Relaxed point defects in InPO4 (Cmcm)

Each is one defect in a periodic cell, named by the atoms that it adds and removes. Nearby atoms may have rearranged, and its site needn't be the most stable one. Unless it was free, the lattice is the bulk crystal's, which may come from another functional.

One O vacancy (In16O63P16), relaxed in HSE06:
95
Lattice="-10.6477 0 0 15.9716 8.0803 6.8418 -15.9716 8.0803 -6.8418" pbc="T T T"
P -18.635 6.879 -5.131
P -13.308 6.879 -5.131
O -19.912 7.785 -5.13
O -17.373 7.796 -5.116
O -14.57 7.796 -5.116
O -12.031 7.785 -5.13
O -18.634 6.072 -3.851
O -13.309 6.072 -3.851
O -15.972 10.052 -3.855
O -10.648 10.109 -3.859
In -15.972 8.048 -3.404
In -10.648 8.087 -3.419
O -15.972 6.032 -2.995
O -10.648 6.061 -2.999
O -13.304 10.084 -2.99
O -7.992 10.084 -2.99
O -11.915 4.335 -1.726
O -9.38 4.335 -1.726
O -6.596 4.325 -1.716
O -4.052 4.325 -1.716
P -5.324 5.234 -1.712
P -10.648 5.252 -1.723
O -14.576 8.374 -1.695
O -12.035 8.381 -1.704
O -9.26 8.381 -1.704
O -6.719 8.374 -1.695
P -13.309 9.289 -1.703
P -7.987 9.289 -1.703
O -6.595 12.42 -1.736
O -4.053 12.42 -1.736
O -11.917 12.494 -1.693
O -9.378 12.494 -1.693
P -5.324 13.332 -1.733
P -10.648 13.423 -1.7
O -5.324 14.133 -0.451
O -10.648 14.312 -0.481
O -8.043 2.015 -0.431
O -2.605 2.015 -0.431
O -5.324 6.042 -0.436
O -10.648 6.053 -0.442
O -7.989 10.11 -0.436
O -2.659 10.11 -0.436
In -7.976 4.047 -0.016
In -2.672 4.047 -0.016
In -10.648 8.077 -0.001
In -5.324 8.068 0.007
In -8.001 12.141 -0.021
In -2.647 12.141 -0.021
In -5.324 16.151 0.005
In 0 0.254 0.056
O -5.324 2.024 0.421
O -7.998 6.069 0.408
O -2.65 6.069 0.408
O -5.324 10.093 0.425
O 0 10.102 0.427
O -7.976 14.154 0.434
O -2.672 14.154 0.434
P 0 2.604 1.59
O -1.267 3.56 1.588
O 1.267 3.56 1.588
P -5.324 2.83 1.702
O -6.596 3.739 1.7
O -4.052 3.739 1.7
P -2.654 6.858 1.697
P 2.654 6.858 1.697
O -3.927 7.763 1.71
O -1.388 7.777 1.708
O 1.388 7.777 1.708
O 3.927 7.763 1.71
P -5.324 10.909 1.696
P 0 10.913 1.702
O -6.596 11.819 1.692
O -4.052 11.819 1.692
O -1.27 11.825 1.7
O 1.27 11.825 1.7
O -2.636 6.024 2.957
O 2.636 6.024 2.957
O 0 10.11 2.983
O 5.324 10.107 2.979
In -2.643 4.009 3.396
In 2.643 4.009 3.396
In 0 8.091 3.42
In 5.324 8.083 3.421
In -2.668 12.128 3.399
In 2.668 12.128 3.399
O 0 6.067 3.836
O 5.324 6.069 3.81
O 2.646 10.11 3.846
O 8.002 10.11 3.846
O 1.395 8.395 5.135
O 3.951 8.417 5.125
O 6.697 8.417 5.125
O 9.253 8.395 5.135
P 2.666 9.302 5.121
P 7.981 9.302 5.121
